Relaxed structures: Fd-3m YRh2(111) on P-3m1 CaMg2N2(0001)

3 cells of YRh2(111) on 7 of CaMg2N2(0001), with [1-21] along [5-4-10]; the film is strained by +1.7% and +1.7% in the plane and −1.4% along its normal. The learned potential PET-MAD placed the film on the substrate, for up to three pairs of terminations. DFT then relaxed up to 6 Å on each side of the interface, with the rest of the substrate held and the rest of the film rigid, and the same atoms of each slab alone.

The interface (21 Ca, 42 Mg, 42 N, 36 Rh and 18 Y atoms), relaxed in r2SCAN+rVV10:
159
Lattice="-1.7616 9.1534 0 -7.0463 -6.1023 0 0 0 43.2" pbc="T T F"
Mg -7.046 -2.032 6.722
Mg -3.523 -2.032 6.722
Mg -5.285 1.019 6.722
Mg -1.761 1.019 6.722
Mg -7.046 4.07 6.722
Mg -3.523 4.07 6.722
Mg -1.761 7.121 6.722
N -7.046 -4.067 7.313
N -5.284 -1.016 7.313
N -1.761 -1.016 7.313
N -7.046 2.035 7.313
N -3.522 2.035 7.313
N -5.284 5.086 7.313
N -1.761 5.086 7.313
Ca -5.278 -3.047 8.915
Ca -7.04 0.004 8.915
Ca -3.516 0.004 8.915
Ca -8.801 3.055 8.915
Ca -5.278 3.055 8.915
Ca -1.755 3.055 8.915
Ca -3.516 6.106 8.915
N -7.045 -2.035 10.541
N -3.522 -2.034 10.541
N -5.284 1.017 10.541
N -1.761 1.017 10.541
N -7.045 4.068 10.541
N -3.522 4.068 10.541
N -1.761 7.119 10.541
Mg -7.046 -4.068 11.086
Mg -5.284 -1.017 11.086
Mg -1.761 -1.017 11.086
Mg -7.046 2.034 11.086
Mg -3.522 2.034 11.086
Mg -5.284 5.085 11.086
Mg -1.761 5.085 11.086
Mg -7.046 -2.034 12.775
Mg -3.523 -2.034 12.775
Mg -5.285 1.017 12.775
Mg -1.762 1.017 12.775
Mg -7.046 4.068 12.775
Mg -3.523 4.068 12.775
Mg -1.762 7.119 12.775
N -7.046 -4.068 13.334
N -5.285 -1.017 13.334
N -1.762 -1.017 13.334
N -7.046 2.034 13.334
N -3.523 2.034 13.334
N -5.285 5.085 13.334
N -1.762 5.085 13.334
Ca -5.285 -3.051 14.95
Ca -7.046 0 14.95
Ca -3.523 0 14.95
Ca 0 0 14.95
Ca -5.285 3.051 14.95
Ca -1.762 3.051 14.95
Ca -3.523 6.102 14.95
N -7.046 -2.034 16.567
N -3.523 -2.034 16.567
N -5.285 1.017 16.567
N -1.762 1.017 16.567
N -7.046 4.068 16.567
N -3.523 4.068 16.567
N -1.762 7.119 16.567
Mg -7.046 -4.068 17.125
Mg -5.285 -1.017 17.125
Mg -1.762 -1.017 17.125
Mg -7.046 2.034 17.125
Mg -3.523 2.034 17.125
Mg -5.285 5.085 17.125
Mg -1.762 5.085 17.125
Mg -3.484 -2.092 18.752
Mg -7.031 -1.97 18.762
Mg -7.122 4.06 18.762
Mg -1.763 7.12 18.836
Mg -5.279 1.04 18.89
Mg -1.762 1.016 18.906
Mg -3.511 4.046 18.905
N -7.047 -4.013 19.338
N -5.243 -1.032 19.335
N -5.327 5.062 19.341
N -1.777 -1.056 19.404
N -3.521 2.022 19.434
N -7.074 2.07 19.401
N -1.725 5.089 19.389
Ca -5.287 -3.021 20.877
Ca -3.569 -0.508 21.007
Ca -7.013 0.189 21.092
Ca -1.245 3.189 21.089
Ca -5.744 3.42 21.067
Ca -3.377 5.977 21.105
Ca -0.185 -0.143 21.197
Mg -3.564 2.063 21.47
N -3.499 -2.433 22.531
N -6.681 -1.719 22.518
N -2.17 0.869 22.488
N -5.286 1.552 22.528
N -3.205 3.874 22.48
N -5.779 -4.858 22.551
N -1.737 6.914 22.686
Mg -1.433 4.664 23.481
Mg -2.744 -0.882 23.669
Mg -5.943 0.011 23.735
Mg -0.552 1.193 23.745
Mg -6.587 2.881 23.688
Mg -4.222 5.257 23.72
Y -5.333 -2.958 23.854
Y -3.542 2.181 24.131
Y -1.819 7.254 24.782
Rh -7.117 -0.927 26.037
Rh -4.421 -0.401 25.981
Rh -1.84 0.14 26.027
Rh -0.94 2.709 25.982
Rh -7.933 3.692 26.047
Rh -5.334 4.15 25.968
Rh -2.672 4.671 26.013
Rh -6.194 1.659 26.052
Rh -4.47 6.756 26.05
Y -5.332 -2.937 27.379
Y -3.574 2.151 27.503
Y -1.814 7.238 27.739
Rh -5.904 0.092 28.072
Rh -0.632 1.157 28.067
Rh -4.156 5.182 28.065
Y -3.016 -0.907 28.653
Y -6.487 3.195 28.657
Y -1.197 4.149 28.656
Rh -6.507 -3.96 30.2
Rh -5.628 -1.415 30.196
Rh -7.388 0.619 30.196
Rh -4.746 1.125 30.2
Rh -2.103 1.636 30.196
Rh -3.866 3.67 30.196
Rh -5.626 5.704 30.196
Rh -2.984 6.21 30.2
Rh -2.105 8.755 30.196
Y -2.979 -0.907 31.871
Y -6.502 3.161 31.871
Y -1.217 4.178 31.871
Rh -5.329 -2.943 32.326
Rh -3.568 2.142 32.326
Rh -1.806 7.228 32.326
Y -5.916 0.11 32.82
Y -0.631 1.127 32.82
Y -4.154 5.195 32.82
Rh -6.784 -2.437 34.478
Rh -4.159 -1.934 34.471
Rh -3.271 0.63 34.475
Rh -7.682 2.134 34.471
Rh -5.022 2.648 34.478
Rh -2.397 3.151 34.471
Rh -6.795 4.698 34.475
Rh -1.51 5.715 34.475
Rh -3.261 7.734 34.478
Y -5.905 0.108 36.032
Y -0.62 1.125 36.032
Y -4.143 5.193 36.032
Rh -2.984 -0.914 36.503
Rh -6.507 3.154 36.503
Rh -1.222 4.171 36.503

The strained slab of Fd-3m YRh2(111) alone (36 Rh and 18 Y atoms), relaxed in r2SCAN+rVV10:
54
Lattice="-1.7616 9.1534 0 -7.0463 -6.1023 0 0 0 25.6" pbc="T T F"
Y -5.34 -2.927 6.859
Y -3.578 2.161 6.859
Y -1.822 7.241 6.859
Rh -7.112 -0.907 8.236
Rh -4.439 -0.388 8.242
Rh -1.827 0.11 8.236
Rh -6.228 1.664 8.236
Rh -0.943 2.681 8.236
Rh -7.962 3.679 8.242
Rh -5.351 4.178 8.236
Rh -2.678 4.697 8.242
Rh -4.466 6.749 8.236
Y -5.348 -2.926 9.93
Y -3.587 2.158 9.93
Y -1.824 7.244 9.93
Rh -5.922 0.121 10.303
Rh -0.637 1.138 10.303
Rh -4.16 5.206 10.303
Y -2.988 -0.897 10.864
Y -6.511 3.172 10.864
Y -1.227 4.189 10.864
Rh -5.635 -1.403 12.446
Rh -7.395 0.631 12.447
Rh -2.11 1.648 12.447
Rh -3.873 3.682 12.446
Rh -5.633 5.716 12.447
Rh -2.112 8.767 12.446
Rh -6.514 -3.948 12.451
Rh -4.753 1.137 12.451
Rh -2.991 6.222 12.451
Y -2.986 -0.895 14.121
Y -6.509 3.173 14.121
Y -1.224 4.19 14.121
Rh -5.336 -2.931 14.576
Rh -3.574 2.155 14.576
Rh -1.813 7.24 14.576
Y -5.923 0.122 15.07
Y -0.638 1.139 15.07
Y -4.161 5.207 15.07
Rh -6.791 -2.425 16.728
Rh -4.166 -1.922 16.721
Rh -3.278 0.642 16.726
Rh -7.689 2.146 16.721
Rh -5.029 2.661 16.728
Rh -2.404 3.164 16.721
Rh -6.801 4.71 16.726
Rh -1.517 5.727 16.726
Rh -3.268 7.746 16.728
Y -5.912 0.12 18.282
Y -0.627 1.137 18.282
Y -4.15 5.205 18.282
Rh -2.991 -0.902 18.754
Rh -6.514 3.166 18.754
Rh -1.229 4.183 18.754

The interface (21 Ca, 42 Mg, 42 N, 36 Rh and 18 Y atoms), relaxed in r2SCAN+rVV10:
159
Lattice="-1.7616 9.1534 0 -7.0463 -6.1023 0 0 0 43.2" pbc="T T F"
Mg -7.046 -2.032 6.581
Mg -3.523 -2.032 6.581
Mg -5.285 1.019 6.581
Mg -1.761 1.019 6.581
Mg -7.046 4.07 6.581
Mg -3.523 4.07 6.581
Mg -1.761 7.121 6.581
N -7.046 -4.067 7.172
N -5.284 -1.016 7.172
N -1.761 -1.016 7.172
N -7.046 2.035 7.172
N -3.522 2.035 7.172
N -5.284 5.086 7.172
N -1.761 5.086 7.172
Ca -5.278 -3.047 8.774
Ca -7.04 0.004 8.774
Ca -3.516 0.004 8.774
Ca -8.801 3.055 8.774
Ca -5.278 3.055 8.774
Ca -1.755 3.055 8.774
Ca -3.516 6.106 8.774
N -7.045 -2.035 10.4
N -3.522 -2.034 10.4
N -5.284 1.017 10.4
N -1.761 1.017 10.4
N -7.045 4.068 10.4
N -3.522 4.068 10.4
N -1.761 7.119 10.4
Mg -7.046 -4.068 10.945
Mg -5.284 -1.017 10.945
Mg -1.761 -1.017 10.945
Mg -7.046 2.034 10.945
Mg -3.522 2.034 10.945
Mg -5.284 5.085 10.945
Mg -1.761 5.085 10.945
Mg -7.046 -2.034 12.634
Mg -3.523 -2.034 12.634
Mg -5.285 1.017 12.634
Mg -1.762 1.017 12.634
Mg -7.046 4.068 12.634
Mg -3.523 4.068 12.634
Mg -1.762 7.119 12.634
N -7.046 -4.068 13.192
N -5.285 -1.017 13.192
N -1.762 -1.017 13.192
N -7.046 2.034 13.192
N -3.523 2.034 13.192
N -5.285 5.085 13.192
N -1.762 5.085 13.192
Ca -5.285 -3.051 14.809
Ca -7.046 0 14.809
Ca -3.523 0 14.809
Ca 0 0 14.809
Ca -5.285 3.051 14.809
Ca -1.762 3.051 14.809
Ca -3.523 6.102 14.809
N -7.046 -2.034 16.426
N -3.523 -2.034 16.426
N -5.285 1.017 16.426
N -1.762 1.017 16.426
N -7.046 4.068 16.426
N -3.523 4.068 16.426
N -1.762 7.119 16.426
Mg -7.046 -4.068 16.984
Mg -5.285 -1.017 16.984
Mg -1.762 -1.017 16.984
Mg -7.046 2.034 16.984
Mg -3.523 2.034 16.984
Mg -5.285 5.085 16.984
Mg -1.762 5.085 16.984
Mg -7.046 -2.033 18.661
Mg -3.497 -2.022 18.705
Mg -5.24 0.992 18.669
Mg -1.765 0.987 18.705
Mg -7.091 4.042 18.67
Mg -3.525 4.121 18.67
Mg -1.787 7.138 18.706
N -7.059 -4.073 19.206
N -5.274 -1.024 19.206
N -1.76 5.099 19.205
N -1.763 -1.017 19.284
N -7.011 2.026 19.254
N -3.533 2.07 19.254
N -5.311 5.06 19.255
Ca -5.293 -3.049 20.731
Ca -7.044 -0.002 20.729
Ca -5.285 3.05 20.741
Ca -1.757 3.056 20.726
Ca -3.469 -0.02 21.047
Ca -0.048 -0.036 21.054
Ca -3.538 6.163 21.051
N -7.05 -2.033 21.995
N -1.794 1.095 22.45
N -3.58 -2.098 22.45
N -1.683 7.11 22.453
N -5.15 0.923 22.7
N -7.209 3.999 22.732
N -3.513 4.242 22.716
Mg -7.16 -3.823 22.945
Mg -5.445 -1.222 22.936
Mg -1.506 5.058 22.932
Mg -6.894 1.935 23.086
Mg -3.521 2.218 23.074
Mg -5.451 5.006 23.091
Mg -1.766 -1.012 23.516
Rh -3.926 -2.305 24.719
Rh -8.366 0.813 24.715
Rh -1.838 1.511 24.72
Y -6.07 -5.195 25.169
Y -4.788 0.393 25.167
Y -3.219 4.792 25.168
Rh -6.522 2.005 26.732
Rh -3.754 2.499 26.731
Rh -5.567 4.641 26.734
Rh -5.561 -2.483 26.803
Rh -7.401 -0.533 26.796
Rh -1.117 2.997 26.8
Rh -2.923 -2.006 26.982
Rh -2.022 0.481 26.981
Rh -2.085 7.616 26.98
Y -6.439 -5.083 28.409
Y -4.699 -0.004 28.407
Y -2.92 5.062 28.407
Rh -7.036 -2.04 28.927
Rh -5.273 3.043 28.863
Rh -1.751 -1.026 29.042
Y -4.108 -3.067 29.446
Y -7.611 1.002 29.444
Y -2.337 2.036 29.444
Rh -6.747 -3.567 31.061
Rh -5.865 -1.027 31.066
Rh -3.223 -0.516 31.062
Rh -0.581 -0.01 31.066
Rh -4.986 1.518 31.061
Rh -6.746 3.552 31.062
Rh -4.104 4.058 31.066
Rh -1.461 4.569 31.062
Rh -3.224 6.603 31.061
Y -4.102 -3.058 32.68
Y -7.625 1.01 32.68
Y -2.34 2.027 32.68
Rh -6.451 -5.092 33.258
Rh -4.689 -0.007 33.258
Rh -2.928 5.078 33.258
Y -7.041 -2.042 33.566
Y -1.756 -1.025 33.566
Y -5.279 3.043 33.566
Rh -5.252 -4.062 35.309
Rh -4.386 -1.571 35.301
Rh -6.188 0.497 35.308
Rh -3.49 1.024 35.309
Rh -0.903 1.514 35.308
Rh -7.909 2.498 35.301
Rh -2.624 3.515 35.301
Rh -4.427 5.583 35.308
Rh -1.729 6.109 35.309
Y -7.038 -2.068 36.668
Y -1.754 -1.05 36.668
Y -5.277 3.018 36.668

The strained slab of Fd-3m YRh2(111) alone (36 Rh and 18 Y atoms), relaxed in r2SCAN+rVV10:
54
Lattice="-1.7616 9.1534 0 -7.0463 -6.1023 0 0 0 25.6" pbc="T T F"
Rh -4.152 -3.027 6.853
Rh -7.675 1.041 6.853
Rh -2.391 2.058 6.853
Y -6.479 -5.075 7.283
Y -4.717 0.011 7.283
Y -2.956 5.096 7.283
Rh -5.613 -2.526 8.892
Rh -2.956 -2.021 8.924
Rh -7.359 -0.494 8.922
Rh -2.074 0.523 8.922
Rh -6.479 2.047 8.924
Rh -3.852 2.56 8.892
Rh -1.194 3.064 8.924
Rh -5.597 4.591 8.922
Rh -2.09 7.645 8.892
Y -6.473 -5.074 10.516
Y -4.711 0.012 10.516
Y -2.95 5.097 10.516
Rh -7.052 -2.023 11.029
Rh -1.768 -1.006 11.029
Rh -5.291 3.062 11.029
Y -4.12 -3.041 11.501
Y -7.643 1.027 11.501
Y -2.358 2.044 11.501
Rh -6.763 -3.55 13.148
Rh -3.238 -0.498 13.149
Rh -5.002 1.535 13.148
Rh -6.761 3.57 13.149
Rh -1.477 4.587 13.149
Rh -3.24 6.62 13.148
Rh -5.881 -1.01 13.153
Rh -0.596 0.008 13.153
Rh -4.119 4.076 13.153
Y -4.117 -3.041 14.767
Y -7.64 1.028 14.767
Y -2.356 2.045 14.767
Rh -6.466 -5.075 15.345
Rh -4.705 0.01 15.345
Rh -2.943 5.096 15.345
Y -7.056 -2.024 15.653
Y -1.772 -1.007 15.653
Y -5.295 3.061 15.653
Rh -5.267 -4.044 17.397
Rh -4.401 -1.553 17.388
Rh -6.204 0.515 17.395
Rh -3.506 1.041 17.397
Rh -0.919 1.532 17.395
Rh -7.925 2.515 17.388
Rh -2.64 3.532 17.388
Rh -4.442 5.6 17.395
Rh -1.744 6.126 17.397
Y -7.054 -2.05 18.755
Y -1.769 -1.033 18.755
Y -5.293 3.035 18.755

The interface (21 Ca, 42 Mg, 42 N, 36 Rh and 18 Y atoms), relaxed in r2SCAN+rVV10:
159
Lattice="-1.7616 9.1534 0 -7.0463 -6.1023 0 0 0 43.2" pbc="T T F"
Mg -7.046 -2.032 6.76
Mg -3.523 -2.032 6.76
Mg -5.285 1.019 6.76
Mg -1.761 1.019 6.76
Mg -7.046 4.07 6.76
Mg -3.523 4.07 6.76
Mg -1.761 7.121 6.76
N -7.046 -4.067 7.351
N -5.284 -1.016 7.351
N -1.761 -1.016 7.351
N -7.046 2.035 7.351
N -3.522 2.035 7.351
N -5.284 5.086 7.351
N -1.761 5.086 7.351
Ca -5.278 -3.047 8.953
Ca -7.04 0.004 8.953
Ca -3.516 0.004 8.953
Ca -8.801 3.055 8.953
Ca -5.278 3.055 8.953
Ca -1.755 3.055 8.953
Ca -3.516 6.106 8.953
N -7.045 -2.035 10.579
N -3.522 -2.034 10.579
N -5.284 1.017 10.579
N -1.761 1.017 10.579
N -7.045 4.068 10.579
N -3.522 4.068 10.579
N -1.761 7.119 10.579
Mg -7.046 -4.068 11.124
Mg -5.284 -1.017 11.124
Mg -1.761 -1.017 11.124
Mg -7.046 2.034 11.124
Mg -3.522 2.034 11.124
Mg -5.284 5.085 11.124
Mg -1.761 5.085 11.124
Mg -7.046 -2.034 12.813
Mg -3.523 -2.034 12.813
Mg -5.285 1.017 12.813
Mg -1.762 1.017 12.813
Mg -7.046 4.068 12.813
Mg -3.523 4.068 12.813
Mg -1.762 7.119 12.813
N -7.046 -4.068 13.371
N -5.285 -1.017 13.371
N -1.762 -1.017 13.371
N -7.046 2.034 13.371
N -3.523 2.034 13.371
N -5.285 5.085 13.371
N -1.762 5.085 13.371
Ca -5.285 -3.051 14.988
Ca -7.046 0 14.988
Ca -3.523 0 14.988
Ca 0 0 14.988
Ca -5.285 3.051 14.988
Ca -1.762 3.051 14.988
Ca -3.523 6.102 14.988
N -7.046 -2.034 16.604
N -3.523 -2.034 16.604
N -5.285 1.017 16.604
N -1.762 1.017 16.604
N -7.046 4.068 16.604
N -3.523 4.068 16.604
N -1.762 7.119 16.604
Mg -7.046 -4.068 17.163
Mg -5.285 -1.017 17.163
Mg -1.762 -1.017 17.163
Mg -7.046 2.034 17.163
Mg -3.523 2.034 17.163
Mg -5.285 5.085 17.163
Mg -1.762 5.085 17.163
Mg -3.533 -2.057 18.85
Mg -5.299 1.038 18.85
Mg -1.736 1.02 18.85
Mg -7.049 -2.03 18.858
Mg -7.046 4.069 18.88
Mg -3.517 4.07 18.858
Mg -1.763 7.114 18.858
N -7.047 -4.05 19.422
N -5.306 -1.009 19.387
N -1.757 -1.04 19.387
N -7.061 2.025 19.421
N -3.505 2.05 19.386
N -5.268 5.078 19.423
N -1.761 5.086 19.501
Ca -3.521 0.003 20.856
Ca -6.991 0.034 21.047
Ca -1.758 2.99 21.048
Ca -3.579 6.13 21.049
Ca -5.287 -3.046 21.056
Ca 0 0 21.051
Ca -5.28 3.053 21.052
N -3.539 -2.037 22.349
N -5.278 1.04 22.338
N -1.746 1.003 22.339
N -7.047 4.071 22.459
N -6.877 -2.046 23.175
Mg -2.061 -0.888 23.234
Mg -5.022 -0.811 23.233
Mg -3.477 1.708 23.234
N -3.619 3.936 23.177
N -1.827 7.278 23.184
Mg -7.048 -4.302 23.337
Mg -6.84 2.155 23.336
Mg -5.488 5.202 23.338
Mg -1.759 5.089 23.588
Y -6.33 -2.147 25.41
Y -3.973 3.506 25.412
Y -2.003 7.804 25.419
Rh -3.542 0.026 25.828
Rh -7.057 4.073 25.765
Rh -1.77 5.096 26.178
Y -6.125 1.037 26.663
Y -1.312 1.755 26.669
Y -4.871 6.379 26.654
Rh -5.607 -3.575 28.041
Rh -8.18 3.038 28.039
Rh -5.571 3.609 28.026
Rh -4.706 -1.012 28.142
Rh -2.042 -0.52 28.136
Rh -3.794 1.555 28.15
Rh -7.35 -1.523 28.232
Rh -2.939 4.109 28.238
Rh -2.029 6.61 28.237
Y -6.456 1.034 29.846
Y -1.163 2.045 29.849
Y -4.696 6.11 29.843
Rh -5.834 -2.078 30.234
Rh -4.181 3.056 30.236
Rh -2.326 8.21 30.235
Y -3.521 0.012 30.777
Y -7.044 4.08 30.777
Y -1.759 5.097 30.777
Rh -7.02 -3.019 32.417
Rh -4.429 -2.524 32.412
Rh -6.156 -0.527 32.413
Rh -0.872 0.49 32.413
Rh -7.953 1.545 32.412
Rh -5.258 2.066 32.417
Rh -2.668 2.561 32.412
Rh -4.395 4.558 32.413
Rh -3.497 7.151 32.417
Y -3.523 0.007 34.032
Y -7.047 4.075 34.032
Y -1.762 5.092 34.032
Rh -6.456 1.026 34.458
Rh -1.172 2.043 34.458
Rh -4.695 6.111 34.458
Y -5.875 -2.026 35.377
Y -4.114 3.059 35.377
Y -2.352 8.145 35.377
Rh -6.735 -4.577 36.496
Rh -3.236 -1.499 36.495
Rh -7.647 0.001 36.494
Rh -4.974 0.508 36.496
Rh -2.362 1.018 36.494
Rh -6.759 2.569 36.495
Rh -1.474 3.586 36.495
Rh -5.886 5.086 36.494
Rh -3.212 5.594 36.496

The strained slab of Fd-3m YRh2(111) alone (36 Rh and 18 Y atoms), relaxed in r2SCAN+rVV10:
54
Lattice="-1.7616 9.1534 0 -7.0463 -6.1023 0 0 0 24" pbc="T T F"
Y -5.853 -2.018 6.501
Y -4.092 3.067 6.501
Y -2.33 8.152 6.501
Rh -3.518 0.02 6.894
Rh -7.041 4.088 6.894
Rh -1.756 5.105 6.894
Y -6.449 1.036 7.663
Y -1.164 2.053 7.663
Y -4.687 6.122 7.663
Rh -5.572 -3.546 9.045
Rh -4.686 -0.989 9.046
Rh -3.81 1.539 9.045
Rh -8.209 3.079 9.046
Rh -2.924 4.096 9.046
Rh -2.049 6.624 9.045
Rh -7.349 -1.499 9.065
Rh -2.064 -0.482 9.065
Rh -5.587 3.587 9.065
Y -6.445 1.037 10.812
Y -1.16 2.054 10.812
Y -4.683 6.122 10.812
Rh -5.86 -2.015 11.16
Rh -4.099 3.07 11.16
Rh -2.337 8.155 11.16
Y -3.515 0.022 11.707
Y -7.038 4.09 11.707
Y -1.753 5.107 11.707
Rh -7.014 -3.009 13.347
Rh -4.424 -2.514 13.342
Rh -6.151 -0.517 13.344
Rh -0.866 0.499 13.344
Rh -7.947 1.554 13.342
Rh -5.253 2.076 13.347
Rh -2.662 2.571 13.342
Rh -4.389 4.568 13.344
Rh -3.491 7.161 13.347
Y -3.518 0.017 14.963
Y -7.041 4.085 14.963
Y -1.756 5.102 14.963
Rh -6.451 1.036 15.388
Rh -1.166 2.053 15.388
Rh -4.689 6.121 15.388
Y -5.869 -2.016 16.308
Y -4.108 3.069 16.308
Y -2.346 8.154 16.308
Rh -6.73 -4.567 17.427
Rh -3.23 -1.49 17.425
Rh -7.642 0.01 17.424
Rh -4.968 0.518 17.427
Rh -2.357 1.028 17.424
Rh -6.753 2.579 17.425
Rh -1.469 3.596 17.425
Rh -5.88 5.096 17.424
Rh -3.207 5.603 17.427
